Relaxed surfaces of ZrSi2 (Cmcm)

Miller indices refer to the conventional cell with roughly a = 3.7 Å, b = 14.8 Å, c = 3.7 Å. A slab's termination, or an adsorbate's site, needn't be the most stable one. Unless it was free, the lattice is the bulk crystal's, which may come from another functional.

A (021) slab with N added as an adsorbate (NSi24Zr12), relaxed in RPBE with the first 22 atoms held:
37
Lattice="7.4454 0 0 1.8614 8.3174 0 0 0 23.978" pbc="T T F"
Si 3.723 5.856 6.237
Si 7.445 5.856 6.237
Si 3.723 2.03 6.68
Si 7.445 2.03 6.68
Zr 1.861 7.662 7.318
Zr 5.584 7.662 7.318
Zr 1.861 4.108 7.528
Zr 5.584 4.108 7.528
Si 1.861 1.32 8.186
Si 5.584 1.32 8.186
Si 3.723 6.074 8.577
Si 7.445 6.074 8.577
Si 3.723 3.866 9.535
Si 7.445 3.866 9.535
Si 3.723 0.452 9.934
Si 7.445 0.452 9.934
Zr 1.861 6.029 10.574
Zr 5.584 6.029 10.574
Zr 1.861 2.394 10.904
Zr 5.584 2.394 10.904
Si 3.723 7.971 11.544
Si 7.445 7.971 11.544
Si 3.738 4.541 11.924
Si 7.428 4.542 11.925
Si 3.753 2.324 12.899
Si 7.414 2.33 12.901
Si 1.843 7.101 13.277
Si 5.585 7.084 13.304
Zr 1.861 4.324 13.9
Zr 5.583 4.342 13.959
Zr 1.852 0.727 14.143
Zr 5.588 0.751 14.202
Si 3.711 6.377 14.802
Si 7.448 6.394 14.815
Si 3.632 2.533 15.351
Si 7.529 2.544 15.354
N 1.859 2.685 15.505

A (021) slab with N added as an adsorbate (NSi24Zr12), relaxed in RPBE with the first 22 atoms held:
37
Lattice="7.4454 0 0 1.8614 8.3174 0 0 0 23.978" pbc="T T F"
Si 3.723 5.856 6.237
Si 7.445 5.856 6.237
Si 3.723 2.03 6.68
Si 7.445 2.03 6.68
Zr 1.861 7.662 7.318
Zr 5.584 7.662 7.318
Zr 1.861 4.108 7.528
Zr 5.584 4.108 7.528
Si 1.861 1.32 8.186
Si 5.584 1.32 8.186
Si 3.723 6.074 8.577
Si 7.445 6.074 8.577
Si 3.723 3.866 9.535
Si 7.445 3.866 9.535
Si 3.723 0.452 9.934
Si 7.445 0.452 9.934
Zr 1.861 6.029 10.574
Zr 5.584 6.029 10.574
Zr 1.861 2.394 10.904
Zr 5.584 2.394 10.904
Si 3.723 7.971 11.544
Si 7.445 7.971 11.544
Si 3.725 4.544 11.884
Si 7.443 4.529 11.909
Si 3.73 2.349 12.899
Si 7.433 2.34 12.924
Si 1.87 7.133 13.283
Si 5.571 7.125 13.284
Zr 1.887 4.358 13.897
Zr 5.558 4.358 13.9
Zr 1.879 0.809 14.173
Zr 5.569 0.79 14.203
Si 3.714 6.442 14.793
Si 7.452 6.344 14.922
Si 3.733 2.63 15.24
Si 7.441 2.828 15.336
N 7.445 4.632 15.364
